Relaxed structures from a DFT study of Cu substituting for Al at the metastable form of the coincidence interface of RuAl(110) with O-terminated α-quartz SiO2(0001)

They can include metastable forms and reference structures, such as a clean host or a free molecule. Learned potentials proposed many of the starting structures, and made any amorphous part.

A periodic cell (Al65CuO72Ru66Si30), relaxed in r2SCAN with the first 38 atoms held:
234
Lattice="0 8.4365 0 -14.9137 0 0 -0.3775 -0.368 24.6038" pbc="T T T"
Si -12.149 1.539 21.187
Si -7.109 1.477 21.15
Si -4.589 5.694 21.161
Si -9.642 5.775 21.164
Si -2.191 1.655 21.312
Si -14.53 5.957 21.252
O -5.841 2.028 22.003
O -3.254 6.054 22.018
O -13.243 0.809 22.143
O -10.845 1.827 22.109
O -10.687 4.999 22.146
O -5.65 5.104 22.238
O -13.221 6.101 22.187
O -8.434 6.204 22.179
O -8.008 0.705 22.294
O -0.905 1.721 22.322
O -3.345 1.263 22.426
O -0.666 5.483 22.448
Al -5.066 1.272 23.49
Al -14.29 1.354 23.508
Al -2.251 5.518 23.451
Ru -9.938 3.483 23.61
Ru -6.444 3.463 23.625
Al -11.145 5.762 23.739
Ru -9.379 7.643 23.668
Ru -12.75 7.711 23.694
Ru -3.587 7.673 23.72
Al -10.987 1.09 23.755
Al -8.199 1.656 23.828
Ru -0.695 3.489 23.822
Al -8.128 5.328 23.751
Al -14.022 5.457 23.793
Ru -6.732 7.784 23.785
Al -2.129 1.328 23.922
Ru -3.637 3.45 23.909
Al -5.231 5.747 23.873
Ru -0.716 7.587 23.914
Ru -12.616 3.34 23.998
Ru -6.241 1.715 1.111
Ru -12.248 1.817 1.059
Ru -3.241 5.907 1.117
Ru -9.244 5.958 1.142
Ru -9.26 1.728 1.188
Ru -0.245 1.702 1.208
Ru -3.335 1.758 1.193
Al -7.763 3.843 1.171
Ru -12.217 5.926 1.182
Ru -6.298 5.965 1.184
Ru -0.341 6.006 1.151
Al -10.741 8.052 1.16
Al -4.752 8.055 1.206
Al -1.742 3.817 1.3
Al -13.816 3.893 1.331
Al -10.637 3.874 1.319
Al -4.845 3.864 1.258
Al -13.656 8.061 1.266
Al -7.781 8.067 1.262
Al -1.855 8.103 1.283
Al -13.69 1.726 3.327
Al -10.766 1.742 3.302
Al -7.734 1.713 3.295
Al -4.809 1.74 3.315
Al -1.796 1.724 3.305
Ru -12.234 3.846 3.347
Ru -9.22 3.825 3.348
Ru -3.286 3.832 3.328
Ru -6.295 3.851 3.313
Al -10.722 5.941 3.302
Al -4.749 5.942 3.268
Al -13.733 5.956 3.308
Al -7.794 5.969 3.298
Al -1.799 5.952 3.306
Ru -12.213 8.053 3.31
Ru -9.274 8.072 3.309
Ru -6.256 8.052 3.315
Ru -3.297 8.06 3.32
Ru -0.295 8.058 3.331
Ru -0.308 3.834 3.382
Ru -12.235 1.717 5.449
Ru -9.258 1.744 5.433
Ru -6.261 1.741 5.446
Ru -3.294 1.729 5.419
Ru -0.298 1.728 5.42
Al -4.764 3.84 5.411
Ru -12.234 5.943 5.419
Ru -9.259 5.928 5.435
Ru -6.26 5.944 5.375
Ru -3.268 5.945 5.413
Ru -0.321 5.935 5.424
Al -13.726 8.046 5.438
Al -10.75 8.052 5.424
Al -7.776 8.06 5.402
Al -4.752 8.058 5.411
Al -1.796 8.056 5.428
Al -13.703 3.832 5.481
Al -10.774 3.831 5.451
Al -7.745 3.836 5.456
Al -1.812 3.828 5.474
Al -4.762 5.952 7.431
Al -13.738 1.715 7.547
Al -10.775 1.728 7.548
Al -7.74 1.716 7.519
Al -1.807 1.728 7.475
Al -13.762 5.936 7.477
Al -10.754 5.929 7.525
Al -7.708 5.958 7.458
Ru -9.296 8.042 7.523
Ru -0.329 8.038 7.539
Ru -6.22 8.067 7.471
Ru -3.264 8.054 7.54
Al -4.751 1.728 7.589
Ru -12.233 3.84 7.643
Ru -9.226 3.825 7.582
Ru -6.246 3.827 7.578
Ru -3.316 3.835 7.564
Ru -0.299 3.823 7.562
Al -1.799 5.931 7.599
Ru -12.245 8.03 7.562
Al -7.743 8.055 9.35
Al -13.755 8.067 9.546
Al -1.795 3.923 9.566
Ru -7.756 3.958 9.642
Ru -6.128 5.996 9.65
Al -4.725 8.141 9.597
Ru -0.441 1.64 9.694
Ru -9.28 1.685 9.667
Ru -3.144 1.72 9.748
Al -13.822 3.72 9.713
Al -10.584 3.807 9.695
Al -4.823 3.753 9.703
Ru -12.352 5.878 9.72
Ru -3.441 5.93 9.681
Ru -9.182 5.977 9.694
Al -1.817 7.915 9.677
Al -10.888 8.035 9.672
Ru -12.275 1.719 9.829
Ru -6.3 1.696 9.786
Ru -0.203 5.923 9.82
Ru -10.734 5.871 11.528
Ru -6.842 8.198 11.541
Ru -9.156 8.033 11.559
Al -7.799 2.484 11.672
Cu -1.557 2.664 11.687
Ru -12.052 3.755 11.692
Al -1.907 5.686 11.743
Al -4.616 1.605 11.799
Ru -10.713 1.786 11.769
Al -14.135 1.261 11.854
Al -6.789 5.567 11.944
Al -13.517 6.39 12.134
O -2.29 4.221 12.729
O -4.948 0.136 12.762
O -7.259 4.112 12.811
O -14.431 8.063 12.757
O -13.472 4.748 12.97
O -1.834 6.848 13.025
O -10.27 0.305 13.089
O -8.948 2.448 13.077
O -4.475 2.788 13.052
O -12.003 6.796 13.071
O -14.558 2.366 13.178
O -6.626 6.721 13.287
Si -3.418 3.716 13.796
Si -0.802 7.759 13.804
Si -13.888 3.567 14.02
Si -8.312 3.621 13.981
Si -11.208 7.815 14.035
Si -5.781 7.924 13.994
O -1.592 0.601 14.404
O -9.375 4.724 14.481
O -4.216 4.955 14.467
O -6.803 0.571 14.634
O -12.249 0.344 14.797
O -12.644 2.957 14.909
O -2.651 2.935 14.995
O -14.998 7 15.043
O -14.86 4.34 15.056
O -10.231 7.092 15.108
O -7.478 3.072 15.244
O -4.861 7.368 15.191
Si -2.022 1.597 15.608
Si -9.577 5.756 15.727
Si -4.431 5.911 15.74
Si -12.181 1.647 15.752
Si -6.998 1.64 15.827
Si -14.585 5.701 15.885
O -10.665 1.827 16.294
O -13.028 5.849 16.291
O -8.131 6 16.401
O -0.702 1.957 16.461
O -3.042 6.09 16.538
O -3.096 0.956 16.645
O -5.599 1.855 16.59
O -5.584 5.326 16.72
O -8.148 1.111 16.825
O -10.575 5.17 16.862
O -13.145 1.341 17.015
O -0.527 5.6 17.238
Si -9.609 1.393 17.449
Si -4.429 1.24 17.511
Si -12.023 5.495 17.508
Si -7.007 5.515 17.468
Si -14.626 1.489 17.632
Si -2.055 5.655 17.724
O -4.901 -0.152 18.173
O -10.039 0.017 18.176
O -7.424 4.124 18.189
O -15.154 0.097 18.266
O -12.553 4.197 18.31
O -2.459 4.195 18.258
O -9.542 2.597 18.524
O -11.966 6.735 18.545
O -6.9 6.655 18.608
O -4.17 2.289 18.721
O -14.59 2.593 18.813
O -2.102 6.738 18.925
Si -8.496 3.568 19.277
Si -5.92 7.728 19.297
Si -11.028 7.824 19.285
Si -3.41 3.54 19.372
Si -13.55 3.647 19.455
Si -1.114 7.892 19.46
O -6.785 0.497 19.918
O -11.908 0.582 19.909
O -4.427 4.646 19.94
O -9.258 4.828 19.922
O -14.413 4.847 20.104
O -2.055 0.56 20.16
O -7.817 2.764 20.49
O -10.228 7.127 20.498
O -5.101 7.075 20.512
O -12.716 2.949 20.639
O -2.504 3.071 20.636
O -15.026 7.329 20.593

A periodic cell (Al65CuO72Ru66Si30), relaxed in r2SCAN with the first 38 atoms held:
234
Lattice="0 8.4365 0 -14.9137 0 0 -0.3775 -0.368 24.6038" pbc="T T T"
Si -12.149 1.539 21.187
Si -7.109 1.477 21.15
Si -4.589 5.694 21.161
Si -9.642 5.775 21.164
Si -2.191 1.655 21.312
Si -14.53 5.957 21.252
O -5.841 2.028 22.003
O -3.254 6.054 22.018
O -13.243 0.809 22.143
O -10.845 1.827 22.109
O -10.687 4.999 22.146
O -5.65 5.104 22.238
O -13.221 6.101 22.187
O -8.434 6.204 22.179
O -8.008 0.705 22.294
O -0.905 1.721 22.322
O -3.345 1.263 22.426
O -0.666 5.483 22.448
Al -5.066 1.272 23.49
Al -14.29 1.354 23.508
Al -2.251 5.518 23.451
Ru -9.938 3.483 23.61
Ru -6.444 3.463 23.625
Al -11.145 5.762 23.739
Ru -9.379 7.643 23.668
Ru -12.75 7.711 23.694
Ru -3.587 7.673 23.72
Al -10.987 1.09 23.755
Al -8.199 1.656 23.828
Ru -0.695 3.489 23.822
Al -8.128 5.328 23.751
Al -14.022 5.457 23.793
Ru -6.732 7.784 23.785
Al -2.129 1.328 23.922
Ru -3.637 3.45 23.909
Al -5.231 5.747 23.873
Ru -0.716 7.587 23.914
Ru -12.616 3.34 23.998
Ru -6.238 1.719 1.112
Ru -12.245 1.819 1.06
Ru -3.237 5.911 1.118
Ru -9.241 5.96 1.142
Ru -9.258 1.732 1.189
Ru -0.243 1.706 1.209
Ru -3.332 1.762 1.195
Al -7.758 3.845 1.174
Ru -12.215 5.929 1.183
Ru -6.295 5.968 1.186
Ru -0.34 6.009 1.151
Al -10.738 8.054 1.161
Al -4.75 8.057 1.208
Al -1.74 3.819 1.302
Al -13.813 3.896 1.334
Al -10.635 3.877 1.321
Al -4.841 3.867 1.262
Al -13.653 8.065 1.266
Al -7.776 8.07 1.263
Al -1.852 8.107 1.287
Al -13.683 1.734 3.327
Al -10.761 1.748 3.304
Al -7.727 1.719 3.297
Al -4.804 1.746 3.317
Al -1.79 1.727 3.31
Ru -3.279 3.837 3.333
Ru -6.288 3.858 3.319
Al -10.714 5.947 3.302
Al -4.739 5.948 3.271
Al -13.731 5.961 3.309
Al -7.789 5.975 3.298
Al -1.793 5.96 3.308
Ru -12.209 8.059 3.311
Ru -9.267 8.078 3.309
Ru -6.249 8.057 3.319
Ru -3.292 8.068 3.326
Ru -0.287 8.066 3.335
Ru -9.213 3.83 3.35
Ru -0.304 3.839 3.387
Ru -12.229 3.853 3.351
Ru -3.289 1.74 5.427
Ru -0.287 1.738 5.427
Ru -9.249 1.754 5.436
Al -4.75 3.849 5.419
Ru -9.248 5.936 5.437
Ru -0.314 5.942 5.426
Ru -12.223 5.952 5.417
Ru -6.254 5.952 5.374
Ru -3.254 5.951 5.417
Al -13.72 8.054 5.441
Al -10.738 8.062 5.422
Al -7.767 8.07 5.404
Al -4.743 8.067 5.417
Al -1.788 8.068 5.431
Ru -12.228 1.727 5.451
Ru -6.251 1.751 5.453
Al -13.699 3.842 5.491
Al -10.765 3.841 5.455
Al -7.736 3.845 5.464
Al -1.806 3.835 5.484
Al -4.757 5.966 7.411
Al -10.76 1.739 7.548
Al -7.733 1.733 7.524
Al -1.801 1.743 7.478
Al -13.748 5.947 7.468
Al -10.741 5.942 7.526
Al -7.694 5.967 7.465
Ru -0.322 8.05 7.548
Ru -9.281 8.051 7.524
Ru -6.207 8.083 7.478
Al -13.736 1.732 7.553
Al -4.732 1.741 7.597
Ru -9.216 3.841 7.588
Ru -6.223 3.841 7.584
Ru -0.305 3.835 7.578
Ru -12.223 3.854 7.645
Ru -3.291 3.85 7.602
Al -1.778 5.934 7.609
Ru -12.232 8.044 7.554
Ru -3.251 8.06 7.551
Al -7.731 8.066 9.354
Al -13.735 8.102 9.533
Ru -7.727 3.958 9.646
Ru -6.093 6.015 9.634
Ru -3.436 5.958 9.643
Al -4.705 8.173 9.613
Ru -9.272 1.691 9.674
Ru -0.432 1.694 9.729
Al -13.825 3.748 9.707
Al -10.573 3.813 9.708
Al -4.791 3.774 9.726
Cu -1.774 3.97 9.688
Ru -12.33 5.9 9.712
Ru -9.162 5.981 9.703
Al -10.867 8.047 9.667
Al -1.806 7.957 9.675
Ru -12.26 1.73 9.802
Ru -6.284 1.723 9.789
Ru -3.128 1.765 9.779
Ru -0.159 5.975 9.791
Ru -10.722 5.863 11.529
Ru -6.843 8.237 11.543
Ru -9.156 8.023 11.572
Al -7.818 2.482 11.675
Ru -12.066 3.731 11.686
Al -1.891 5.702 11.653
Al -13.955 1.277 11.816
Al -4.62 1.617 11.797
Ru -10.736 1.766 11.789
Al -1.366 2.755 11.755
Al -7.069 5.639 11.875
Al -13.496 6.385 12.093
O -2.19 4.11 12.702
O -4.949 0.155 12.776
O -7.331 4.15 12.796
O -14.391 8.12 12.759
O -13.522 4.747 12.947
O -14.824 2.479 13.029
O -4.462 2.813 13.045
O -1.743 6.769 13.018
O -10.285 0.281 13.099
O -8.958 2.419 13.089
O -12.007 6.756 13.084
O -6.659 6.735 13.245
Si -3.394 3.707 13.796
Si -0.761 7.753 13.782
Si -14.003 3.583 13.967
Si -8.338 3.613 13.978
Si -11.208 7.775 14.04
Si -5.809 7.916 13.976
O -1.606 0.576 14.37
O -4.109 4.993 14.439
O -9.42 4.68 14.511
O -6.823 0.56 14.635
O -12.259 0.278 14.822
O -12.821 2.83 14.81
O -2.637 2.908 14.979
O -14.924 4.367 15.034
O -14.963 7.033 15.049
O -10.222 7.07 15.113
O -7.459 3.079 15.219
O -4.891 7.352 15.173
Si -2.035 1.555 15.595
Si -12.24 1.611 15.728
Si -9.58 5.735 15.74
Si -4.42 5.914 15.725
Si -7.024 1.638 15.814
Si -14.592 5.713 15.878
O -10.733 1.878 16.268
O -13.029 5.799 16.278
O -0.716 1.922 16.444
O -8.123 5.976 16.387
O -3.127 0.936 16.618
O -5.635 1.836 16.603
O -3.053 6.119 16.553
O -5.576 5.287 16.678
O -8.211 1.134 16.78
O -10.573 5.174 16.891
O -13.17 1.324 17.016
O -0.535 5.618 17.23
Si -9.664 1.422 17.417
Si -6.992 5.493 17.448
Si -4.446 1.234 17.506
Si -12.032 5.486 17.515
Si -14.648 1.479 17.634
Si -2.06 5.663 17.728
O -10.093 0.039 18.136
O -4.895 -0.158 18.18
O -7.42 4.111 18.18
O -2.463 4.195 18.243
O -15.175 0.091 18.27
O -12.561 4.187 18.314
O -9.565 2.615 18.503
O -11.994 6.737 18.54
O -6.876 6.64 18.581
O -4.166 2.291 18.701
O -14.611 2.597 18.801
O -2.106 6.725 18.945
Si -8.502 3.564 19.266
Si -5.921 7.72 19.296
Si -11.042 7.824 19.271
Si -3.409 3.54 19.363
Si -13.565 3.642 19.455
Si -1.123 7.885 19.473
O -6.789 0.485 19.919
O -11.914 0.579 19.911
O -4.423 4.645 19.937
O -9.25 4.824 19.925
O -14.421 4.847 20.101
O -2.065 0.553 20.166
O -7.824 2.749 20.471
O -10.221 7.12 20.467
O -5.104 7.071 20.511
O -12.73 2.942 20.635
O -2.5 3.066 20.622
O -15.023 7.332 20.596

A periodic cell (Al65CuO72Ru66Si30), relaxed in r2SCAN with the first 38 atoms held:
234
Lattice="0 8.4365 0 -14.9137 0 0 -0.3775 -0.368 24.6038" pbc="T T T"
Si -12.149 1.539 21.187
Si -7.109 1.477 21.15
Si -4.589 5.694 21.161
Si -9.642 5.775 21.164
Si -2.191 1.655 21.312
Si -14.53 5.957 21.252
O -5.841 2.028 22.003
O -3.254 6.054 22.018
O -13.243 0.809 22.143
O -10.845 1.827 22.109
O -10.687 4.999 22.146
O -5.65 5.104 22.238
O -13.221 6.101 22.187
O -8.434 6.204 22.179
O -8.008 0.705 22.294
O -0.905 1.721 22.322
O -3.345 1.263 22.426
O -0.666 5.483 22.448
Al -5.066 1.272 23.49
Al -14.29 1.354 23.508
Al -2.251 5.518 23.451
Ru -9.938 3.483 23.61
Ru -6.444 3.463 23.625
Al -11.145 5.762 23.739
Ru -9.379 7.643 23.668
Ru -12.75 7.711 23.694
Ru -3.587 7.673 23.72
Al -10.987 1.09 23.755
Al -8.199 1.656 23.828
Ru -0.695 3.489 23.822
Al -8.128 5.328 23.751
Al -14.022 5.457 23.793
Ru -6.732 7.784 23.785
Al -2.129 1.328 23.922
Ru -3.637 3.45 23.909
Al -5.231 5.747 23.873
Ru -0.716 7.587 23.914
Ru -12.616 3.34 23.998
Ru -6.24 1.721 1.11
Ru -12.248 1.823 1.059
Ru -3.239 5.915 1.118
Ru -9.243 5.965 1.141
Ru -9.261 1.735 1.188
Ru -0.245 1.709 1.208
Ru -3.335 1.765 1.193
Al -7.763 3.848 1.17
Ru -12.219 5.934 1.183
Ru -6.298 5.972 1.184
Ru -0.342 6.014 1.15
Al -10.742 8.057 1.161
Al -4.752 8.06 1.206
Al -1.742 3.825 1.3
Al -13.817 3.901 1.331
Al -10.637 3.883 1.318
Al -4.843 3.872 1.258
Al -13.656 8.069 1.267
Al -7.781 8.074 1.263
Al -1.855 8.111 1.286
Al -13.691 1.743 3.325
Al -7.731 1.726 3.289
Al -1.797 1.739 3.304
Al -10.768 1.757 3.3
Al -4.807 1.754 3.314
Ru -9.219 3.838 3.346
Ru -3.287 3.847 3.328
Ru -12.233 3.862 3.346
Ru -6.296 3.866 3.312
Al -13.738 5.97 3.309
Al -10.72 5.955 3.3
Al -7.797 5.984 3.298
Al -4.746 5.956 3.267
Al -1.798 5.967 3.308
Ru -12.215 8.068 3.313
Ru -9.277 8.086 3.31
Ru -6.255 8.065 3.315
Ru -3.295 8.076 3.324
Ru -0.294 8.075 3.335
Ru -0.309 3.849 3.383
Ru -12.239 1.74 5.443
Ru -3.293 1.749 5.422
Ru -9.253 1.763 5.422
Ru -6.26 1.76 5.442
Ru -0.301 1.75 5.42
Al -10.772 3.853 5.447
Al -4.767 3.86 5.406
Ru -9.261 5.949 5.436
Ru -12.233 5.968 5.416
Ru -6.261 5.965 5.371
Ru -3.268 5.97 5.413
Ru -0.321 5.962 5.429
Al -10.756 8.077 5.434
Al -7.776 8.079 5.4
Al -4.751 8.08 5.413
Al -1.789 8.08 5.444
Al -13.704 3.859 5.475
Al -7.744 3.858 5.455
Al -1.813 3.854 5.47
Al -13.731 8.07 5.452
Al -4.763 5.979 7.422
Al -13.755 1.746 7.531
Al -7.738 1.743 7.509
Al -10.758 1.754 7.513
Al -1.803 1.759 7.478
Al -13.76 5.969 7.474
Al -10.761 5.963 7.529
Al -7.703 5.981 7.457
Ru -9.293 8.062 7.523
Ru -6.219 8.092 7.471
Ru -3.263 8.08 7.548
Al -4.751 1.753 7.593
Ru -12.228 3.877 7.631
Ru -9.224 3.86 7.577
Ru -6.245 3.853 7.579
Ru -3.323 3.86 7.556
Ru -0.301 3.859 7.556
Al -1.802 5.968 7.597
Ru -12.257 8.059 7.584
Ru -0.324 8.069 7.581
Al -7.74 8.088 9.35
Al -1.81 3.977 9.524
Ru -7.752 3.981 9.645
Ru -6.115 6.026 9.64
Al -13.76 8.167 9.639
Al -4.723 8.177 9.598
Ru -9.271 1.722 9.654
Ru -12.223 1.796 9.709
Ru -0.471 1.761 9.735
Al -13.821 3.76 9.699
Al -10.582 3.848 9.694
Al -4.821 3.777 9.711
Ru -12.403 5.935 9.745
Ru -9.177 6.005 9.686
Ru -3.454 5.953 9.692
Al -1.819 7.953 9.682
Al -10.887 8.078 9.674
Ru -6.3 1.724 9.784
Ru -3.142 1.758 9.767
Ru -0.21 5.953 9.82
Ru -10.763 5.858 11.498
Ru -6.844 8.207 11.543
Ru -9.158 8.021 11.552
Cu -13.672 1.291 11.739
Ru -10.751 1.748 11.726
Al -7.823 2.486 11.666
Ru -12.105 3.71 11.665
Al -1.938 5.697 11.719
Al -4.664 1.608 11.785
Al -1.112 2.68 11.926
Al -6.929 5.589 11.904
Al -13.493 6.369 12.238
O -2.157 4.037 12.661
O -4.963 0.142 12.764
O -7.297 4.115 12.798
O -14.451 7.758 12.881
O -4.44 2.79 13.027
O -13.48 4.688 12.993
O -10.307 0.288 13.062
O -8.96 2.42 13.078
O -11.93 6.691 13.13
O -1.904 6.667 13.149
O -14.824 2.467 13.225
O -6.636 6.707 13.265
Si -3.357 3.664 13.78
Si -0.84 7.62 13.862
Si -8.324 3.595 13.978
Si -11.172 7.773 14.049
Si -5.78 7.892 13.986
Si -13.969 3.561 14.067
O -1.643 0.531 14.337
O -4.082 4.945 14.434
O -9.387 4.684 14.505
O -6.801 0.523 14.656
O -12.231 0.261 14.835
O -12.749 2.845 14.886
O -2.605 2.874 14.968
O -14.871 4.389 15.115
O -10.141 7.101 15.106
O -7.452 3.049 15.217
O -4.832 7.324 15.156
O -0.249 7.026 15.259
Si -2.003 1.514 15.575
Si -9.546 5.743 15.733
Si -4.369 5.882 15.716
Si -12.2 1.584 15.757
Si -6.992 1.619 15.822
Si -14.605 5.721 15.987
O -10.683 1.833 16.28
O -13.03 5.879 16.318
O -0.664 1.869 16.401
O -8.09 5.957 16.39
O -2.999 6.079 16.544
O -3.083 0.937 16.643
O -5.588 1.836 16.579
O -5.538 5.284 16.68
O -8.155 1.121 16.819
O -10.567 5.194 16.867
O -13.127 1.287 17.047
Si -9.618 1.407 17.436
Si -6.955 5.485 17.449
O -0.495 5.532 17.365
Si -4.419 1.227 17.506
Si -12.014 5.505 17.521
Si -14.622 1.456 17.624
Si -2.049 5.635 17.761
O -4.889 -0.163 18.17
O -10.044 0.033 18.171
O -7.388 4.108 18.192
O -15.168 0.083 18.279
O -12.55 4.199 18.307
O -2.49 4.176 18.259
O -9.542 2.62 18.502
O -6.856 6.634 18.582
O -11.957 6.733 18.568
O -4.181 2.271 18.724
O -14.6 2.597 18.773
O -2.125 6.727 18.953
Si -8.485 3.572 19.268
Si -5.91 7.723 19.294
Si -11.017 7.83 19.29
Si -3.432 3.526 19.379
Si -13.561 3.643 19.44
Si -1.129 7.882 19.472
O -6.782 0.486 19.919
O -11.902 0.581 19.914
O -4.443 4.636 19.944
O -9.241 4.833 19.919
O -14.415 4.839 20.11
O -2.064 0.558 20.163
O -7.823 2.755 20.482
O -10.211 7.134 20.498
O -5.094 7.076 20.513
O -12.731 2.937 20.623
O -2.514 3.069 20.64
O -15.033 7.329 20.601

A periodic cell (Al65CuO72Ru66Si30), relaxed in r2SCAN with the first 38 atoms held:
234
Lattice="0 8.4365 0 -14.9137 0 0 -0.3775 -0.368 24.6038" pbc="T T T"
Si -12.149 1.539 21.187
Si -7.109 1.477 21.15
Si -4.589 5.694 21.161
Si -9.642 5.775 21.164
Si -2.191 1.655 21.312
Si -14.53 5.957 21.252
O -5.841 2.028 22.003
O -3.254 6.054 22.018
O -13.243 0.809 22.143
O -10.845 1.827 22.109
O -10.687 4.999 22.146
O -5.65 5.104 22.238
O -13.221 6.101 22.187
O -8.434 6.204 22.179
O -8.008 0.705 22.294
O -0.905 1.721 22.322
O -3.345 1.263 22.426
O -0.666 5.483 22.448
Al -5.066 1.272 23.49
Al -14.29 1.354 23.508
Al -2.251 5.518 23.451
Ru -9.938 3.483 23.61
Ru -6.444 3.463 23.625
Al -11.145 5.762 23.739
Ru -9.379 7.643 23.668
Ru -12.75 7.711 23.694
Ru -3.587 7.673 23.72
Al -10.987 1.09 23.755
Al -8.199 1.656 23.828
Ru -0.695 3.489 23.822
Al -8.128 5.328 23.751
Al -14.022 5.457 23.793
Ru -6.732 7.784 23.785
Al -2.129 1.328 23.922
Ru -3.637 3.45 23.909
Al -5.231 5.747 23.873
Ru -0.716 7.587 23.914
Ru -12.616 3.34 23.998
Ru -6.241 1.718 1.113
Ru -12.247 1.818 1.06
Ru -3.24 5.911 1.117
Ru -9.244 5.96 1.143
Ru -0.343 6.009 1.149
Ru -9.261 1.73 1.19
Ru -0.245 1.705 1.208
Ru -3.336 1.761 1.193
Al -7.764 3.844 1.172
Ru -12.218 5.928 1.184
Ru -6.298 5.966 1.185
Al -10.741 8.052 1.161
Al -4.756 8.057 1.208
Al -1.743 3.819 1.302
Al -13.818 3.895 1.331
Al -10.636 3.876 1.321
Al -4.844 3.867 1.259
Al -13.656 8.063 1.268
Al -7.779 8.069 1.263
Al -1.856 8.107 1.285
Al -13.69 1.73 3.327
Al -10.767 1.747 3.307
Al -7.734 1.716 3.298
Al -4.81 1.744 3.317
Al -1.799 1.729 3.307
Ru -3.288 3.836 3.33
Ru -12.235 3.85 3.348
Ru -6.297 3.856 3.314
Al -10.721 5.942 3.304
Al -4.747 5.948 3.269
Al -13.737 5.96 3.31
Al -7.796 5.973 3.3
Al -1.801 5.957 3.308
Ru -12.211 8.056 3.313
Ru -9.275 8.075 3.311
Ru -6.259 8.056 3.321
Ru -3.298 8.067 3.32
Ru -0.295 8.065 3.331
Ru -9.219 3.827 3.352
Ru -0.309 3.838 3.384
Ru -9.258 1.747 5.437
Ru -3.296 1.736 5.427
Ru -0.3 1.735 5.424
Al -10.778 3.835 5.447
Al -4.771 3.847 5.409
Ru -9.26 5.932 5.44
Ru -0.323 5.944 5.423
Ru -12.232 5.955 5.423
Ru -6.262 5.953 5.375
Ru -3.271 5.953 5.414
Al -13.731 8.054 5.441
Al -10.743 8.059 5.429
Al -7.785 8.065 5.415
Al -4.749 8.066 5.412
Al -1.798 8.066 5.43
Ru -12.241 1.718 5.451
Ru -6.263 1.746 5.45
Al -13.699 3.84 5.476
Al -7.743 3.842 5.457
Al -1.815 3.836 5.472
Al -4.763 5.964 7.431
Al -13.756 1.724 7.549
Al -10.779 1.735 7.545
Al -7.743 1.722 7.522
Al -1.807 1.745 7.485
Al -10.753 5.935 7.534
Al -13.761 5.953 7.462
Al -7.705 5.968 7.458
Ru -6.214 8.077 7.47
Al -4.749 1.739 7.602
Ru -12.233 3.846 7.648
Ru -9.231 3.829 7.575
Ru -6.251 3.838 7.588
Ru -3.327 3.845 7.556
Ru -0.293 3.837 7.557
Al -1.803 5.947 7.596
Ru -12.231 8.045 7.571
Ru -9.307 8.045 7.554
Ru -0.332 8.048 7.551
Ru -3.259 8.064 7.551
Al -7.708 8.062 9.355
Al -1.806 3.964 9.501
Al -13.749 8.078 9.537
Ru -7.783 3.961 9.63
Ru -6.117 6.007 9.647
Al -4.719 8.163 9.601
Ru -9.298 1.637 9.656
Al -13.802 3.725 9.71
Al -10.57 3.794 9.7
Al -4.825 3.774 9.712
Ru -12.364 5.87 9.704
Ru -3.435 5.948 9.706
Ru -9.166 6.003 9.703
Al -1.807 7.943 9.67
Cu -10.894 7.982 9.738
Ru -12.282 1.697 9.794
Ru -6.303 1.713 9.79
Ru -0.448 1.714 9.782
Ru -3.145 1.764 9.798
Ru -0.19 5.931 9.826
Ru -10.753 5.876 11.503
Ru -9.12 8.051 11.538
Al -7.849 2.458 11.641
Ru -6.835 8.196 11.569
Ru -12.047 3.752 11.682
Al -1.867 5.731 11.697
Al -13.879 1.266 11.839
Al -4.664 1.635 11.796
Ru -10.788 1.766 11.763
Al -1.29 2.705 11.847
Al -6.825 5.568 11.924
Al -13.514 6.378 12.093
O -2.154 4.093 12.697
O -4.946 0.178 12.797
O -7.29 4.113 12.792
O -14.379 8.111 12.775
O -4.452 2.837 13.034
O -13.508 4.747 12.96
O -10.284 0.274 13.054
O -8.972 2.43 13.062
O -14.772 2.462 13.079
O -12.005 6.764 13.061
O -1.736 6.767 13.078
O -6.589 6.702 13.28
Si -3.375 3.713 13.79
Si -0.742 7.762 13.81
Si -13.967 3.594 13.998
Si -8.327 3.601 13.96
Si -11.195 7.78 14.015
Si -5.778 7.918 14
O -1.589 0.597 14.372
O -4.083 5.01 14.424
O -9.393 4.684 14.493
O -6.826 0.528 14.659
O -12.235 0.292 14.804
O -12.784 2.853 14.845
O -2.629 2.915 14.98
O -14.906 4.382 15.047
O -14.951 7.057 15.089
O -10.207 7.07 15.084
O -7.464 3.055 15.208
O -4.842 7.37 15.19
Si -2.018 1.569 15.603
Si -12.213 1.608 15.734
Si -9.562 5.739 15.72
Si -4.392 5.918 15.725
Si -7.014 1.628 15.82
Si -14.575 5.725 15.897
O -10.707 1.865 16.274
O -13.009 5.806 16.28
O -0.694 1.933 16.443
O -8.106 5.983 16.373
O -3.104 0.948 16.63
O -5.613 1.839 16.586
O -3.024 6.103 16.553
O -5.562 5.292 16.664
O -8.184 1.133 16.81
O -10.554 5.18 16.876
O -13.152 1.307 17.014
O -0.511 5.615 17.253
Si -9.644 1.421 17.431
Si -6.978 5.498 17.436
Si -4.434 1.24 17.506
Si -12.009 5.488 17.513
Si -14.629 1.478 17.634
Si -2.041 5.657 17.739
O -4.886 -0.149 18.181
O -10.074 0.041 18.152
O -7.412 4.119 18.172
O -15.168 0.095 18.27
O -12.538 4.191 18.316
O -2.447 4.192 18.253
O -9.557 2.623 18.507
O -11.976 6.739 18.537
O -6.862 6.644 18.569
O -4.167 2.3 18.7
O -14.588 2.6 18.794
O -2.1 6.728 18.946
Si -8.49 3.573 19.264
Si -5.915 7.725 19.294
Si -11.034 7.828 19.277
Si -3.406 3.543 19.367
Si -13.549 3.648 19.454
Si -1.117 7.89 19.473
O -6.788 0.485 19.919
O -11.914 0.581 19.909
O -4.421 4.65 19.934
O -9.241 4.832 19.921
O -14.412 4.85 20.098
O -2.062 0.558 20.161
O -7.813 2.755 20.467
O -10.223 7.123 20.477
O -5.102 7.072 20.51
O -12.723 2.946 20.638
O -2.502 3.068 20.628
O -15.021 7.334 20.597
